Relaxed crystal structures

LiHCO3·H2O (P1), relaxed in r2SCAN+rVV10:
{"group": "P1", "cell": {"a": 5.247, "b": 5.962, "c": 3.261, "alpha": 88, "beta": 117.01, "gamma": 59.49}, "sites": [["Li", "1a", 0.391, 0.479, 0.351], ["C", "1a", 0.654, 0.7037, 0.984], ["O", "1a", 0.5559, 0.9546, 0.0096], ["O", "1a", 0.9514, 0.5327, 0.0551], ["O", "1a", 0.4216, 0.6589, 0.8762], ["O", "1a", 0.8678, 0.1336, 0.817], ["H", "1a", 0.717, 0.9955, 0.0059], ["H", "1a", 0.0512, 0.9814, 0.7866], ["H", "1a", 0.9665, 0.2316, 0.9801]]}

La(CO3)(OH) (Imm2), relaxed in r2SCAN+rVV10:
{"group": "Imm2", "cell": {"a": 5.309, "b": 4.136, "c": 7.574}, "sites": [["La", "2a", 0, 0, 0], ["C", "2b", 0, 0.5, 0.3105], ["O", "2b", 0, 0.5, 0.4801], ["O", "4c", 0.2921, 0, 0.7231], ["O", "2b", 0, 0.5, 0.864], ["H", "2b", 0, 0.5, 0.7366]]}

Pb3(CO3)2(OH)2 (C2), relaxed in r2SCAN+rVV10:
{"group": "C2", "cell": {"a": 8.957, "b": 5.243, "c": 8.306, "beta": 110.42}, "sites": [["Pb", "4c", 0.2886, 0.5, 0.3588], ["Pb", "2a", 0, 0.1222, 0], ["C", "4c", 0.4308, -0.0068, 0.2968], ["O", "4c", 0.2895, -0.0083, 0.3022], ["O", "4c", 0.5045, 0.202, 0.2966], ["O", "4c", 0.5016, 0.7765, 0.2944], ["O", "4c", 0.1936, 0.446, 0.0668], ["H", "4c", 0.1578, 0.6069, 1.0091]]}

LiHCO3·H2O (P1), relaxed in r2SCAN:
{"group": "P1", "cell": {"a": 5.26, "b": 6.005, "c": 3.317, "alpha": 87.83, "beta": 116.8, "gamma": 59.68}, "sites": [["Li", "1a", 0.391, 0.479, 0.351], ["C", "1a", 0.6558, 0.6995, 0.983], ["O", "1a", 0.5583, 0.9487, 0.007], ["O", "1a", 0.952, 0.5303, 0.0543], ["O", "1a", 0.4242, 0.6551, 0.8772], ["O", "1a", 0.8661, 0.1333, 0.8121], ["H", "1a", 0.7179, 0.9898, 0.0028], ["H", "1a", 0.0483, 0.9837, 0.7817], ["H", "1a", 0.9644, 0.23, 0.9736]]}

LiHCO3·H2O (P-1), relaxed in r2SCAN+rVV10:
{"group": "P-1", "cell": {"a": 6.562, "b": 6.296, "c": 4.337, "alpha": 107.02, "beta": 88.84, "gamma": 78.41}, "sites": [["Li", "2i", 0.3036, 0.1273, 0.4933], ["C", "2i", 0.4796, 0.7276, -0.0753], ["O", "2i", 0.3023, 0.6762, -0.1873], ["O", "2i", 0.4685, 0.8484, 0.2133], ["O", "2i", 0.0746, 0.2458, 0.8027], ["O", "2i", 0.3535, 0.3487, 0.2636], ["H", "2i", 0.069, 0.7383, 0.1217], ["H", "2i", 0.1426, 0.3046, -0.0014], ["H", "2i", 0.3282, 0.5622, 0.5912]]}

LiHCO3·H2O (Pc), relaxed in r2SCAN+rVV10:
{"group": "Pc", "cell": {"a": 5.968, "b": 3.234, "c": 9.394, "beta": 125.28}, "sites": [["Li", "2a", 0.521, 0.8432, 0.1955], ["C", "2a", 0.2947, 0.3029, 0.3267], ["O", "2a", 0.04, 0.395, 0.2747], ["O", "2a", 0.4665, 0.165, 0.4766], ["O", "2a", 0.3407, 0.3587, 0.2112], ["O", "2a", 0.8607, 0.9673, 0.4291], ["H", "2a", -0.0007, 0.27, 0.3542], ["H", "2a", 0.0132, 0.7964, 0.5193], ["H", "2a", 0.7645, 0.0667, 0.4795]]}
